Relaxed structures from a DFT study of interstitial H in amorphous In-Ga-Zn oxide (In:Ga:Zn = 2:2:1)

They can include metastable forms and reference structures, such as a clean host or a free molecule. Learned potentials proposed many of the starting structures, and made any amorphous part.

A periodic cell (Ga28HIn28O98Zn14, charge +1), relaxed in r2SCAN:
169
Lattice="12.9777 0 0 0 12.9777 0 0 0 12.9777" pbc="T T T"
O 5.225 5.69 0.104
O 7.812 7.792 0.121
Ga 9.255 10.743 0.112
Ga 6.195 11.083 0.246
Zn 4.878 3.674 0.403
Zn 2.147 2.434 0.538
In 3.315 6.522 0.463
O 6.009 12.888 0.468
In 10.92 5.188 0.63
In 12.699 10.119 0.62
O 9.462 3.756 0.684
Ga 9.603 7.858 0.742
O 1.857 9.936 0.911
O 3.339 1.012 1.045
O 4.696 10.233 1.071
O 12.751 12.281 1.135
O 9.086 0.792 1.173
O 10.251 9.559 1.196
O 7.752 10.801 1.218
In 6.522 6.742 1.459
Ga 0.515 6.839 1.597
O 12.545 8.362 1.818
O 12.467 5.371 2.001
O 9.882 6.515 1.965
O 4.639 7.456 2.09
In 7.299 0.147 2.188
O 1.669 3.205 2.255
O 4.637 3.588 2.344
O 2.169 6.399 2.272
In 9.57 2.504 2.363
O 7.171 5.001 2.399
O 11.665 2.572 2.544
Ga 4.726 9.222 2.641
Zn 3.844 0.233 2.657
Ga 2.022 10.322 2.736
Ga 0.039 3.83 2.765
O 7.532 2.152 2.994
Zn 8.061 9.761 2.979
Ga 12.591 12.304 3
Ga 6.317 3.561 3.082
O 7.526 7.71 3.05
O 0.259 10.548 3.129
O 5.596 0.048 3.414
Ga 3.129 3.295 3.373
In 11.385 9.38 3.388
In 8.741 5.889 3.54
O 10.973 11.623 3.514
O 2.814 11.79 3.519
O 3.128 9.123 3.616
O 6.024 9.752 3.768
O 8.095 11.82 3.761
In 3.264 6.73 3.94
O 0.205 0.618 4.145
O 9.4 3.939 4.132
O 3.398 1.666 4.236
O 9.518 9.236 4.196
O 9.859 1.208 4.447
In 11.752 2.022 4.642
O 12.911 3.868 4.625
Ga 9.665 12.328 4.589
O 2.897 4.563 4.67
Zn 6.5 11.408 4.823
O 6.112 3.374 4.94
O 12.265 8.221 4.986
Zn 1.806 0.987 5.136
O 5.018 6.649 5.065
In 6.694 7.975 5.054
In 5.275 1.193 5.186
In 8.255 2.499 5.208
O 8.095 6.408 5.441
In 3.434 11.04 5.396
O 2.316 7.221 5.723
O 7.238 0.902 5.946
Zn 5.305 4.892 5.927
Ga 0.926 8.355 5.895
Zn 9.195 9.893 5.994
O 5.168 12.117 6.02
O 7.25 9.753 6.119
Ga 12.313 4.633 6.188
O 1.509 10.061 6.176
O 9.758 11.719 6.331
Ga 2.321 4.011 6.406
O 2.287 12.585 6.428
O 10.912 5.782 6.479
Ga 11.405 7.567 6.522
O 11.522 2.944 6.63
O 1.634 2.274 6.738
O 4.161 9.556 6.694
Zn 3.966 7.475 6.794
H 10.492 3.013 6.908
In 8.776 5.189 6.903
O 12.069 12.962 7.003
O 9.09 3.167 7.131
O 0.862 4.963 7.147
O 3.889 4.438 7.243
O 10.066 8.594 7.174
In 0.56 11.615 7.2
O 4.834 1.571 7.334
O 5.852 7.621 7.425
O 0.028 7.754 7.451
O 6.566 4.796 7.619
In 6.588 0.336 7.834
In 6.029 9.737 7.832
Ga 10.361 12.612 7.929
In 3.005 0.877 8.036
In 12.668 1.787 8.089
In 2.806 9.766 8.294
In 5.23 3.314 8.524
O 8.572 0.036 8.555
Ga 6.504 6.392 8.579
O 8.405 6.431 8.565
O 2.916 7.608 8.65
In 1.161 6.446 8.66
Ga 9.174 8.169 8.675
O 10.795 1.24 8.895
O 0.97 10.497 8.938
O 6.323 11.571 8.959
O 3.412 11.924 8.994
O 1.171 0.546 9.064
O 7.81 9.297 9.144
In 8.971 2.233 9.178
O 6.801 2.02 9.302
O 10.495 11.238 9.317
O 4.567 9.608 9.492
O 3.208 2.509 9.659
O 12.948 3.026 9.756
In 8.347 11.335 9.917
O 10.155 3.89 9.978
O 4.942 4.654 10.119
O 10.08 7.512 10.089
Zn 4.149 7.845 10.237
Ga 4.84 11.379 10.238
O 1.923 5.228 10.294
Zn 9.434 5.648 10.276
O 12.811 6.788 10.314
O 6.082 7.155 10.275
In 1.719 11.891 10.331
Zn 1.466 2.035 10.446
Ga 3.297 4.074 10.677
O 4.935 0.183 10.913
Ga 11.538 3.081 10.925
Ga 11.385 11.123 10.895
Ga 11.551 7.853 11.098
In 7.279 8.66 11.238
O 8.681 2.082 11.392
Zn 6.131 5.473 11.383
O 12.933 12.035 11.357
In 6.675 1.122 11.451
O 8.006 5.156 11.493
Ga 0.556 5.548 11.497
O 8.968 9.883 11.487
O 12.053 9.536 11.641
O 6.051 10.373 11.555
O 8.139 12.559 11.608
O 3.264 11.259 11.669
O 11.271 1.539 12.046
O 12.226 4.388 12.111
O 3.618 8.134 12.089
O 1.176 1.415 12.217
Ga 9.581 0.656 12.356
Ga 8.164 3.581 12.385
O 10.543 11.914 12.421
O 3.133 3.895 12.52
Zn 4.059 0.132 12.598
Ga 12.666 0.42 12.614
O 10.832 7.019 12.578
O 6.458 2.878 12.662
Ga 3.344 9.802 12.788
O 1.226 6.56 12.868

A periodic cell (Ga28HIn28O98Zn14, charge +1), relaxed in HSE06:
169
Lattice="12.9777 0 0 0 12.9777 0 0 0 12.9777" pbc="T T T"
O 5.198 5.696 0.1
O 7.806 7.776 0.11
Ga 9.266 10.713 0.113
Ga 6.211 11.091 0.245
Zn 4.873 3.678 0.398
Zn 2.15 2.388 0.547
In 3.338 6.595 0.49
O 6.025 12.887 0.487
In 10.931 5.184 0.628
In 12.721 10.114 0.621
O 9.467 3.766 0.665
Ga 9.593 7.834 0.744
O 1.863 9.958 0.925
O 3.299 0.94 1.067
O 4.702 10.251 1.071
O 12.725 12.26 1.131
O 9.076 0.812 1.166
O 10.237 9.528 1.197
O 7.763 10.79 1.204
In 6.528 6.736 1.449
Ga 0.529 6.845 1.599
O 12.565 8.375 1.824
O 12.484 5.374 1.982
O 9.876 6.488 1.959
O 4.67 7.475 2.068
In 7.302 0.167 2.191
In 9.56 2.522 2.342
O 1.669 3.203 2.26
O 4.639 3.558 2.342
O 2.188 6.444 2.282
O 7.152 5.002 2.393
O 11.651 2.6 2.534
Ga 4.736 9.232 2.634
Zn 3.846 0.222 2.69
Ga 0.042 3.836 2.76
Ga 2.028 10.313 2.759
O 7.539 2.159 2.985
O 7.534 7.695 3.042
Zn 8.078 9.764 2.97
Ga 12.591 12.303 3.001
Ga 6.316 3.555 3.079
O 0.268 10.554 3.144
O 5.611 0.076 3.428
Ga 3.131 3.294 3.375
In 11.403 9.386 3.401
In 8.728 5.872 3.525
O 10.982 11.622 3.521
O 3.137 9.094 3.589
O 2.84 11.757 3.555
O 6.045 9.747 3.749
O 8.1 11.839 3.746
In 3.255 6.747 3.961
O 0.191 0.635 4.133
O 9.383 3.93 4.104
O 9.536 9.248 4.185
O 3.398 1.673 4.255
O 9.866 1.211 4.455
In 11.74 2.042 4.613
O 12.885 3.879 4.616
Ga 9.67 12.332 4.582
O 2.886 4.567 4.665
Zn 6.484 11.419 4.783
O 6.118 3.38 4.931
In 6.705 7.969 5.028
O 12.272 8.238 5.006
Zn 1.79 1.002 5.148
O 5.018 6.67 5.06
In 5.276 1.205 5.199
In 8.263 2.502 5.203
O 8.088 6.388 5.423
In 3.429 11.075 5.445
O 2.317 7.247 5.729
Zn 5.32 4.906 5.923
Ga 0.925 8.371 5.921
O 7.227 0.937 5.961
Zn 9.191 9.884 5.99
O 5.178 12.127 6.008
O 7.244 9.718 6.115
Ga 12.324 4.632 6.196
O 1.509 10.074 6.198
O 9.749 11.717 6.32
Ga 2.326 4.011 6.408
O 2.279 12.602 6.448
O 10.923 5.783 6.476
Ga 11.411 7.567 6.53
O 11.532 2.939 6.621
O 1.626 2.284 6.741
O 4.155 9.585 6.718
Zn 3.961 7.503 6.8
H 10.523 3.016 6.893
In 8.778 5.206 6.9
O 12.072 12.922 7.035
O 9.086 3.195 7.114
O 0.873 4.977 7.145
O 3.905 4.415 7.223
O 10.066 8.587 7.177
In 0.579 11.615 7.235
O 4.833 1.561 7.35
O 5.831 7.627 7.445
O 0.029 7.746 7.461
O 6.566 4.813 7.627
In 6.592 0.334 7.833
In 6.037 9.732 7.83
Ga 10.345 12.592 7.924
In 2.998 0.892 8.052
In 12.648 1.757 8.09
In 2.818 9.771 8.322
In 5.247 3.317 8.505
O 8.559 0.013 8.552
Ga 6.509 6.407 8.581
O 8.406 6.443 8.556
In 1.163 6.449 8.675
O 2.902 7.62 8.667
Ga 9.182 8.177 8.685
O 10.763 1.239 8.848
O 6.319 11.566 8.944
O 0.993 10.493 8.954
O 3.406 11.939 9.009
O 1.161 0.529 9.06
In 8.971 2.239 9.158
O 7.812 9.294 9.153
O 6.815 2.025 9.281
O 10.483 11.238 9.33
O 4.573 9.62 9.496
O 3.18 2.488 9.642
O 12.918 2.991 9.747
In 8.338 11.338 9.922
O 10.144 3.881 9.982
O 4.939 4.618 10.113
O 10.116 7.496 10.066
Zn 4.151 7.863 10.247
Ga 4.844 11.392 10.232
O 1.918 5.2 10.289
Zn 9.425 5.645 10.27
O 12.849 6.807 10.344
O 6.08 7.154 10.282
In 1.715 11.893 10.337
Zn 1.441 2.023 10.449
Ga 3.296 4.041 10.664
O 4.958 0.18 10.932
Ga 11.528 3.08 10.929
Ga 11.374 11.115 10.903
Ga 11.557 7.845 11.108
In 7.262 8.668 11.243
In 6.682 1.14 11.432
O 8.68 2.081 11.377
Zn 6.114 5.46 11.378
O 12.926 12.02 11.352
O 7.992 5.15 11.477
Ga 0.577 5.545 11.509
O 8.947 9.881 11.483
O 6.045 10.372 11.562
O 8.124 12.573 11.59
O 12.037 9.533 11.664
O 3.255 11.274 11.667
O 11.258 1.525 12.035
O 12.225 4.397 12.098
O 3.603 8.17 12.095
O 1.148 1.4 12.219
Ga 9.564 0.652 12.352
Ga 8.17 3.581 12.366
O 10.52 11.908 12.415
O 3.146 3.792 12.484
Zn 4.079 0.116 12.619
Ga 12.648 0.402 12.608
O 6.463 2.885 12.64
O 10.822 7.006 12.575
Ga 3.346 9.836 12.797
O 1.262 6.536 12.885

A periodic cell (Ga28HIn28O98Zn14, charge -1), relaxed in r2SCAN:
169
Lattice="12.9777 0 0 0 12.9777 0 0 0 12.9777" pbc="T T T"
O 5.288 5.776 0.108
O 7.764 7.843 0.141
Ga 9.215 10.759 0.086
In 3.257 6.435 0.316
Ga 6.163 11.11 0.256
Zn 4.975 3.748 0.405
Zn 2.179 2.553 0.473
O 5.991 12.913 0.463
In 12.649 10.135 0.619
In 10.827 5.238 0.671
Ga 9.573 7.913 0.709
O 9.428 3.744 0.778
O 1.818 10.004 0.881
O 3.355 1.114 0.997
O 4.663 10.266 1.068
O 12.729 12.326 1.115
O 9.101 0.769 1.179
O 10.257 9.603 1.163
O 7.728 10.813 1.214
In 6.505 6.786 1.513
Ga 0.493 6.843 1.575
O 12.542 8.378 1.832
O 12.432 5.385 1.993
O 9.825 6.586 1.97
O 4.624 7.49 2.148
In 7.291 0.168 2.179
O 1.665 3.26 2.226
O 2.179 6.42 2.188
O 4.668 3.627 2.34
In 9.598 2.467 2.417
O 7.157 5.041 2.45
Zn 3.844 0.303 2.606
O 11.688 2.574 2.61
Ga 4.723 9.264 2.648
Ga 2.006 10.414 2.691
Ga 0.033 3.868 2.796
O 7.538 2.154 3.005
Zn 8.035 9.791 2.997
Ga 12.562 12.351 2.985
Ga 6.338 3.57 3.103
O 7.521 7.73 3.103
O 0.237 10.588 3.099
Ga 3.138 3.326 3.332
O 5.581 0.068 3.383
In 11.39 9.392 3.4
O 10.956 11.636 3.492
O 2.746 11.912 3.472
In 8.742 5.901 3.578
O 3.131 9.275 3.619
O 6.031 9.792 3.767
O 8.086 11.837 3.753
In 3.313 6.696 3.852
O 9.389 3.948 4.149
O 0.169 0.61 4.189
O 3.413 1.692 4.171
O 9.514 9.255 4.181
O 9.87 1.215 4.437
O 12.959 3.969 4.634
O 2.963 4.594 4.636
Ga 9.659 12.341 4.578
In 11.768 2.079 4.73
Zn 6.506 11.436 4.851
O 6.111 3.373 4.953
O 12.239 8.232 5.006
Zn 1.823 1.008 5.079
O 5.036 6.669 5.057
In 6.716 7.987 5.102
In 5.271 1.222 5.162
In 8.27 2.486 5.255
In 3.416 11.061 5.314
O 8.147 6.423 5.497
O 2.318 7.243 5.575
O 7.224 0.847 5.914
Zn 5.356 4.924 5.947
Ga 0.93 8.337 5.874
Zn 9.198 9.87 5.993
O 5.12 12.162 5.98
O 7.248 9.797 6.133
O 1.5 10.059 6.108
Ga 12.367 4.554 6.303
O 9.766 11.692 6.302
Ga 2.391 4.057 6.386
O 2.261 12.589 6.397
O 1.808 2.304 6.637
O 11.678 2.881 6.644
O 10.965 5.749 6.558
Ga 11.425 7.538 6.559
O 4.187 9.624 6.646
Zn 3.96 7.549 6.687
In 8.854 5.16 6.946
In 0.531 11.596 7.097
O 12.016 12.907 7.069
O 8.808 3.151 7.171
O 0.952 4.982 7.2
O 10.07 8.581 7.177
O 4.835 1.597 7.336
O 3.933 4.503 7.253
O 5.882 7.651 7.376
O 0.06 7.751 7.449
O 6.546 4.838 7.643
In 6.543 0.306 7.812
In 6.008 9.724 7.858
Ga 10.311 12.536 7.944
In 2.959 0.96 7.973
In 12.51 1.744 8.15
In 2.826 9.877 8.249
O 2.878 7.767 8.387
In 5.246 3.329 8.542
O 8.517 12.914 8.509
Ga 6.517 6.433 8.561
O 8.416 6.447 8.595
In 1.272 6.482 8.678
Ga 9.206 8.178 8.707
O 0.965 10.585 8.891
O 10.705 1.119 9.007
O 6.276 11.548 8.965
O 3.407 11.985 8.97
O 1.184 0.689 9.081
In 8.931 2.223 9.102
O 7.802 9.271 9.157
O 6.788 1.947 9.307
O 10.461 11.153 9.318
O 4.512 9.575 9.527
O 3.147 2.743 9.651
O 12.796 3.055 9.729
O 10.063 3.877 9.897
In 8.311 11.313 9.932
O 10.226 7.476 10.018
O 6.022 7.148 10.247
Zn 3.912 7.658 10.183
Ga 4.795 11.372 10.242
O 5.176 4.439 10.289
Zn 9.463 5.656 10.278
O 2.671 5.946 10.302
O 12.886 6.635 10.312
In 1.703 11.989 10.284
Zn 1.423 2.244 10.426
Ga 3.38 4.288 10.694
O 4.926 0.197 10.901
Ga 11.409 3.097 10.923
Ga 11.401 11.101 10.872
Ga 11.658 7.782 11.098
H 1.347 4.077 11.232
In 7.162 8.666 11.243
O 12.918 12.073 11.326
In 6.672 1.145 11.434
O 8.693 2.09 11.396
Zn 6.244 5.534 11.411
Ga 0.539 5.38 11.541
O 8.894 9.851 11.495
O 8.116 5.208 11.612
O 12.103 9.513 11.605
O 6.016 10.411 11.562
O 8.128 12.56 11.613
O 3.228 11.295 11.653
O 11.257 1.546 12.064
O 11.946 4.458 12.086
O 3.599 8.16 12.103
O 1.192 1.476 12.189
Ga 9.581 0.653 12.351
Ga 8.194 3.574 12.422
O 10.529 11.886 12.381
Zn 4.036 0.176 12.57
Ga 12.692 0.467 12.591
O 3.231 4.09 12.594
O 10.822 7.076 12.584
O 6.512 2.85 12.733
O 1.123 6.555 12.83
Ga 3.312 9.821 12.768

A periodic cell (Ga28HIn28O98Zn14, charge -1), relaxed in HSE06:
169
Lattice="12.9777 0 0 0 12.9777 0 0 0 12.9777" pbc="T T T"
O 5.269 5.79 0.116
O 7.755 7.828 0.142
Ga 9.228 10.729 0.093
In 3.24 6.426 0.294
Ga 6.181 11.103 0.251
Zn 4.961 3.751 0.408
Zn 2.174 2.552 0.48
O 6.001 12.897 0.475
In 12.676 10.129 0.631
In 10.833 5.23 0.683
Ga 9.56 7.887 0.719
O 9.424 3.753 0.779
O 1.832 10.034 0.887
O 3.372 1.13 0.987
O 4.678 10.255 1.059
O 12.715 12.316 1.106
O 9.088 0.783 1.181
O 10.245 9.57 1.168
O 7.74 10.804 1.205
In 6.492 6.788 1.521
Ga 0.502 6.845 1.58
O 12.556 8.385 1.836
O 12.445 5.385 1.986
O 9.823 6.56 1.974
In 7.288 0.181 2.18
O 1.661 3.265 2.237
O 2.2 6.46 2.176
O 4.64 7.5 2.191
O 4.667 3.624 2.345
In 9.586 2.476 2.414
O 7.136 5.044 2.449
Zn 3.845 0.33 2.612
O 11.668 2.596 2.617
Ga 4.734 9.277 2.652
Ga 2.014 10.46 2.691
Ga 0.028 3.871 2.804
O 7.539 2.159 2.997
Zn 8.05 9.795 2.992
Ga 12.557 12.355 2.979
Ga 6.337 3.566 3.106
O 7.53 7.712 3.103
O 0.237 10.596 3.081
Ga 3.139 3.325 3.336
O 5.588 0.102 3.379
In 11.403 9.396 3.406
O 10.962 11.637 3.496
O 2.716 11.962 3.484
In 8.725 5.882 3.566
O 3.159 9.358 3.626
O 6.064 9.789 3.748
O 8.086 11.859 3.746
In 3.334 6.667 3.85
O 9.363 3.94 4.139
O 0.151 0.627 4.176
O 3.422 1.704 4.183
O 9.532 9.268 4.171
O 9.87 1.221 4.451
O 12.932 3.978 4.634
O 2.953 4.6 4.63
Ga 9.661 12.344 4.573
In 11.758 2.091 4.724
Zn 6.497 11.434 4.827
O 6.118 3.37 4.951
O 12.243 8.234 5.005
Zn 1.822 0.994 5.069
O 5.048 6.672 5.064
In 6.728 7.977 5.084
In 5.27 1.219 5.171
In 8.267 2.485 5.259
In 3.399 11.068 5.312
O 8.149 6.408 5.485
O 2.336 7.278 5.533
O 7.208 0.872 5.936
Ga 0.936 8.341 5.867
O 5.104 12.162 5.939
Zn 5.39 4.93 5.96
Zn 9.201 9.858 5.991
O 7.247 9.764 6.129
O 1.488 10.066 6.096
Ga 12.389 4.539 6.323
O 9.765 11.686 6.29
Ga 2.412 4.051 6.39
O 2.25 12.584 6.406
O 1.848 2.302 6.619
O 11.731 2.854 6.649
O 10.984 5.739 6.564
Ga 11.436 7.529 6.553
Zn 3.958 7.577 6.676
O 4.186 9.65 6.658
In 8.871 5.175 6.938
In 0.544 11.582 7.113
O 12.016 12.857 7.122
O 8.825 3.175 7.157
O 3.959 4.479 7.241
O 0.976 4.986 7.205
O 10.082 8.567 7.179
O 4.838 1.577 7.364
O 0.072 7.735 7.433
O 5.873 7.652 7.39
O 6.554 4.841 7.665
In 6.549 0.307 7.824
In 6.016 9.715 7.855
Ga 10.289 12.506 7.946
In 2.951 0.961 7.965
In 12.476 1.702 8.177
In 2.847 9.884 8.259
O 2.865 7.783 8.376
In 5.251 3.327 8.543
O 8.499 12.866 8.503
Ga 6.532 6.443 8.562
O 8.43 6.451 8.581
In 1.277 6.494 8.684
Ga 9.216 8.181 8.711
O 0.992 10.574 8.892
O 6.263 11.537 8.947
O 10.654 1.112 8.977
O 3.403 11.992 8.983
O 1.187 0.678 9.074
In 8.928 2.247 9.09
O 7.808 9.267 9.16
O 6.81 1.953 9.294
O 10.453 11.148 9.34
O 4.514 9.576 9.53
O 3.13 2.748 9.656
O 12.769 3.007 9.742
O 10.058 3.872 9.908
In 8.301 11.307 9.94
O 10.222 7.478 10.03
Zn 3.911 7.668 10.182
Ga 4.799 11.375 10.237
O 5.17 4.418 10.29
Zn 9.449 5.654 10.283
O 2.692 5.956 10.273
O 12.89 6.656 10.319
O 6.042 7.145 10.252
In 1.702 11.979 10.278
Zn 1.416 2.229 10.425
Ga 3.373 4.293 10.681
O 4.954 0.189 10.908
Ga 11.394 3.087 10.938
Ga 11.394 11.101 10.888
Ga 11.647 7.785 11.113
H 1.334 4.111 11.179
In 7.162 8.664 11.247
O 12.915 12.076 11.312
In 6.68 1.157 11.419
O 8.691 2.095 11.401
Zn 6.226 5.528 11.414
Ga 0.509 5.384 11.543
O 8.875 9.851 11.497
O 8.1 5.196 11.606
O 12.093 9.516 11.632
O 6.017 10.4 11.562
O 8.118 12.575 11.593
O 3.225 11.299 11.652
O 11.243 1.53 12.062
O 11.934 4.453 12.09
O 3.57 8.161 12.11
O 1.166 1.489 12.201
Ga 9.563 0.647 12.355
Ga 8.188 3.572 12.425
O 10.51 11.881 12.384
Zn 4.06 0.16 12.58
Ga 12.684 0.46 12.584
O 3.217 4.104 12.582
O 10.813 7.06 12.59
O 6.5 2.856 12.712
O 1.117 6.536 12.835
Ga 3.32 9.828 12.77

A periodic cell (Ga28HIn28O98Zn14, charge -1), relaxed in r2SCAN:
169
Lattice="12.9777 0 0 0 12.9777 0 0 0 12.9777" pbc="T T T"
O 1.305 6.437 0.017
O 5.189 5.693 0.127
O 7.709 7.785 0.136
Ga 9.219 10.729 0.124
Ga 6.177 11.169 0.189
Zn 4.896 3.673 0.367
Zn 2.145 2.378 0.515
In 3.333 6.611 0.531
O 5.973 12.965 0.452
In 10.907 5.211 0.63
In 12.809 10.182 0.643
O 9.477 3.743 0.665
Ga 9.488 7.828 0.777
O 1.923 9.931 0.917
O 3.181 0.844 1.043
O 4.709 10.279 1.047
O 12.738 12.338 1.109
O 9.089 0.786 1.16
O 7.7 10.89 1.2
O 10.026 9.522 1.324
In 6.511 6.7 1.498
Ga 0.505 6.859 1.647
O 12.469 8.365 1.72
O 12.46 5.376 1.994
O 9.854 6.486 1.982
O 4.663 7.498 2.11
In 7.316 0.124 2.17
O 1.692 3.239 2.196
O 4.686 3.505 2.291
In 9.595 2.483 2.359
O 7.179 4.969 2.415
O 2.166 6.587 2.353
O 11.688 2.54 2.525
Zn 3.873 0.217 2.642
Ga 4.777 9.279 2.624
Ga 0.042 3.819 2.741
Ga 2.066 10.376 2.736
Zn 8.112 9.768 2.944
O 7.553 2.11 2.983
O 0.259 10.547 2.988
Ga 12.588 12.328 2.985
Ga 6.347 3.509 3.076
O 7.557 7.665 3.057
Ga 3.159 3.29 3.308
In 11.351 9.362 3.343
O 5.613 0.003 3.396
O 10.996 11.59 3.521
O 2.759 11.862 3.549
In 8.754 5.839 3.582
O 3.212 9.241 3.64
O 6.111 9.758 3.724
O 8.127 11.802 3.746
In 3.339 6.731 3.974
O 9.413 3.889 4.108
O 0.185 0.607 4.161
O 3.439 1.661 4.157
O 9.508 9.206 4.218
O 9.89 1.185 4.428
O 12.945 3.899 4.563
O 3.018 4.592 4.571
Ga 9.685 12.319 4.59
In 11.766 2.072 4.694
Zn 6.513 11.417 4.803
O 6.147 3.344 4.931
O 12.269 8.202 4.898
In 6.744 7.966 5.043
Zn 1.833 1.004 5.069
O 5.093 6.651 5.064
In 5.288 1.189 5.159
In 8.301 2.46 5.253
In 3.41 11.021 5.403
O 8.068 6.327 5.479
O 2.364 7.304 5.682
Ga 0.918 8.363 5.84
O 7.244 0.826 5.899
Zn 5.464 4.917 5.932
Zn 9.168 9.871 5.999
O 5.155 12.095 5.993
O 7.218 9.722 6.143
O 1.462 10.093 6.092
Ga 12.388 4.572 6.231
Ga 2.436 4.052 6.314
O 10.94 5.763 6.335
O 9.722 11.687 6.324
O 2.27 12.592 6.387
Ga 11.411 7.547 6.462
O 1.856 2.304 6.613
O 11.694 2.904 6.617
O 4.099 9.538 6.729
O 1.027 5.074 6.908
In 8.901 5.163 6.947
Zn 3.912 7.379 6.885
O 11.985 12.905 7.043
O 10.039 8.545 7.132
In 0.548 11.641 7.149
O 8.842 3.15 7.176
O 3.982 4.504 7.186
O 4.86 1.573 7.298
O 0.003 7.871 7.388
O 5.787 7.598 7.48
O 6.59 4.807 7.675
In 6.556 0.303 7.802
In 5.959 9.704 7.837
Ga 10.297 12.548 7.948
In 2.976 0.931 7.956
In 12.496 1.764 8.122
In 2.701 9.676 8.295
In 5.24 3.326 8.5
O 8.506 12.937 8.533
Ga 6.53 6.395 8.602
O 8.43 6.449 8.586
In 0.872 6.37 8.674
O 2.769 7.534 8.659
Ga 9.205 8.189 8.686
H 12.279 5.47 8.784
O 0.919 10.524 8.904
O 6.253 11.537 8.942
O 1.122 0.579 8.971
O 10.702 1.141 8.993
O 3.365 11.964 8.959
In 8.939 2.248 9.125
O 7.787 9.267 9.156
O 6.766 1.982 9.303
O 10.428 11.174 9.342
O 4.465 9.584 9.502
O 3.196 2.518 9.586
O 12.893 2.971 9.775
In 8.272 11.308 9.93
O 10.095 3.888 10.014
O 10.218 7.52 10.018
O 4.94 4.617 10.142
Zn 4.037 7.78 10.2
Ga 4.754 11.385 10.194
O 1.906 5.205 10.332
Zn 9.48 5.692 10.29
O 6.025 7.143 10.29
In 1.672 11.942 10.264
Zn 1.461 2.049 10.377
O 0.103 7.179 10.635
Ga 3.279 4.053 10.663
O 4.899 0.18 10.907
Ga 11.509 3.128 10.94
Ga 11.334 11.159 10.913
Ga 11.545 7.92 11.194
In 7.18 8.655 11.251
O 12.889 12.078 11.314
In 6.642 1.149 11.414
O 8.665 2.07 11.366
Zn 6.117 5.462 11.398
O 8.009 5.193 11.493
Ga 0.585 5.636 11.525
O 8.884 9.854 11.52
O 5.986 10.394 11.531
O 3.199 11.262 11.621
O 8.077 12.558 11.598
O 11.927 9.625 11.785
O 11.245 1.578 12.072
O 12.19 4.491 12.063
O 3.64 8.147 12.088
O 1.176 1.409 12.15
Ga 9.546 0.664 12.338
Ga 8.196 3.593 12.342
O 10.477 11.929 12.429
O 3.181 3.728 12.477
Zn 4.005 0.148 12.564
Ga 12.651 0.465 12.583
O 6.482 2.911 12.62
O 10.67 7.022 12.555
Ga 3.38 9.828 12.746
